Relaxed surfaces of TaWNi6 (Pmm2)

Miller indices refer to the conventional cell with roughly a = 4.2 Å, b = 5.1 Å, c = 4.5 Å. A slab's termination, or an adsorbate's site, needn't be the most stable one. Unless it was free, the lattice is the bulk crystal's, which may come from another functional.

A (001) slab (18 Ni, 3 Ta and 3 W atoms), relaxed in r2SCAN with the first 8 atoms held:
24
Lattice="4.2122 0 0 0 5.0199 0 0 0 26.8517" pbc="T T F"
Ni 0 1.283 11.904
Ni 0 3.737 11.904
Ni 2.106 0 12.628
W 2.106 2.51 12.748
Ta 0 0 14.1
Ni 0 2.51 14.157
Ni 2.106 1.272 14.948
Ni 2.106 3.747 14.948
Ni 0 1.266 7.54
Ni 0 3.754 7.54
Ni 2.106 0 8.093
W 2.106 2.51 8.308
Ta 0 0 9.621
Ni 0 2.51 9.739
Ni 2.106 1.281 10.48
Ni 2.106 3.739 10.48
Ni 0 1.272 16.374
Ni 0 3.748 16.374
Ni 2.106 0 17.039
W 2.106 2.51 17.23
Ta 0 0 18.553
Ni 0 2.51 18.662
Ni 2.106 1.279 19.312
Ni 2.106 3.741 19.312

A (100) slab (18 Ni, 3 Ta and 3 W atoms), relaxed in r2SCAN with the first 8 atoms held:
24
Lattice="4.4542 0 0 0 5.0199 0 0 0 25.4306" pbc="T T F"
Ni 2.988 0 11.662
Ni 0.854 1.272 11.662
W 3.109 2.51 11.662
Ni 0.854 3.747 11.662
Ta 0.006 0 13.768
Ni 2.265 1.283 13.768
Ni 0.064 2.51 13.768
Ni 2.265 3.737 13.768
Ni 3.004 0 7.459
Ni 0.808 1.232 7.458
Ni 0.808 3.788 7.458
W 3.094 2.51 7.579
Ta 4.452 0 9.523
Ni 2.264 1.281 9.563
Ni 0.048 2.51 9.563
Ni 2.264 3.739 9.563
Ni 3.019 0 15.894
Ni 0.847 1.27 15.868
W 3.118 2.51 15.887
Ni 0.847 3.75 15.868
Ta 0.021 0 17.903
Ni 2.298 1.315 17.922
Ni 2.298 3.705 17.922
Ni 0.072 2.51 17.953

A (021) slab (30 Ni, 5 Ta and 5 W atoms), relaxed in r2SCAN with the first 16 atoms held:
40
Lattice="4.2122 0 0 0 10.2254 0 0 0 24.4091" pbc="T T F"
Ni 0 1.343 10.399
Ta 0 3.886 10.359
Ni 0 6.483 10.351
Ni 0 9.049 10.388
Ni 2.106 6.484 11.823
W 2.106 1.476 11.883
Ni 2.106 4 11.884
Ni 2.106 9.13 11.854
Ni 0 0.139 12.537
Ta 0 7.766 12.546
Ni 0 2.704 12.574
Ni 0 5.224 12.586
Ni 2.106 0.139 14.01
Ni 2.106 2.785 14.04
W 2.106 5.357 14.069
Ni 2.106 7.88 14.071
Ni 2.106 8.98 7.503
Ni 2.106 1.368 7.609
Ni 2.106 6.456 7.638
W 2.106 3.912 7.719
Ni 0 2.64 8.121
Ni 0 5.197 8.131
Ta 0 0.017 8.179
Ni 0 7.687 8.184
Ni 2.106 0.123 9.743
Ni 2.106 2.593 9.679
Ni 2.106 5.222 9.722
W 2.106 7.835 9.652
Ni 0 4.051 14.698
Ni 0 9.109 14.705
Ta 0 1.414 14.771
Ni 0 6.588 14.756
Ni 2.106 4.008 16.23
W 2.106 9.239 16.205
Ni 2.106 1.522 16.299
Ni 2.106 6.653 16.252
Ni 0 2.767 16.815
Ta 0 5.326 16.793
Ni 0 7.935 16.794
Ni 0 0.21 16.937

A (011) slab (24 Ni, 4 Ta and 4 W atoms), relaxed in r2SCAN with the first 12 atoms held:
32
Lattice="4.2122 0 0 0 6.7111 0 0 0 27.7052" pbc="T T F"
Ni 2.106 4.475 11.672
Ta 0 2.96 11.883
W 2.106 0.186 12.538
Ni 0 5.419 12.721
Ni 2.106 2.571 13.362
Ni 0 1.121 13.592
Ni 2.106 4.94 14.113
Ni 0 3.5 14.424
Ni 2.106 0.72 15.004
Ta 0 5.916 15.214
W 2.106 3.142 15.869
Ni 0 1.664 16.053
Ni 2.106 5.786 7.547
Ni 0 4.305 7.823
Ni 2.106 1.522 8.415
Ta 0 0.023 8.575
W 2.106 3.947 9.174
Ni 0 2.463 9.389
Ni 2.106 6.333 10.072
Ni 0 4.899 10.263
Ni 2.106 1.991 10.796
Ni 0 0.553 11.084
Ni 2.106 5.513 16.69
Ni 0 4.059 16.923
Ni 2.106 1.172 17.42
Ni 0 6.47 17.699
Ni 2.106 3.655 18.364
Ta 0 2.129 18.608
W 2.106 6.094 19.126
Ni 0 4.643 19.301
Ni 2.106 1.717 19.955
Ni 0 0.225 20.22
